Relaxed structures from a DFT study of gaseous HfCl3Br; name: bromotrichlorohafnium

They can include metastable forms and fragments. An ion may have rearranged or come apart. Learned potentials proposed many of the starting structures.

The neutral form of HfCl3Br (1 Br, 3 Cl and 1 Hf atoms, singlet), relaxed in ωB97X-D3(BJ):
5
pbc="F F F"
Hf -0.024 0.002 0.011
Cl 0.039 1.638 1.645
Cl -0.612 -2.018 0.973
Cl -1.593 0.578 -1.588
Br 2.19 -0.201 -1.041

The cation of HfCl3Br (1 Br, 3 Cl and 1 Hf atoms, charge +1, doublet), relaxed in ωB97X-D3(BJ):
5
pbc="F F F"
Hf -0.111 -0.036 0.3
Cl -0.017 1.647 1.819
Cl -0.679 -2.071 1.126
Cl -0.987 0.515 -1.815
Br 1.794 -0.055 -1.43

The anion of HfCl3Br (1 Br, 3 Cl and 1 Hf atoms, charge -1, doublet), relaxed in ωB97X-D3(BJ):
5
pbc="F F F"
Hf -0.03 -0.008 0.018
Cl 0.563 1.312 1.948
Cl -1.151 -1.773 1.214
Cl -1.515 0.041 -1.882
Br 2.133 0.427 -1.298
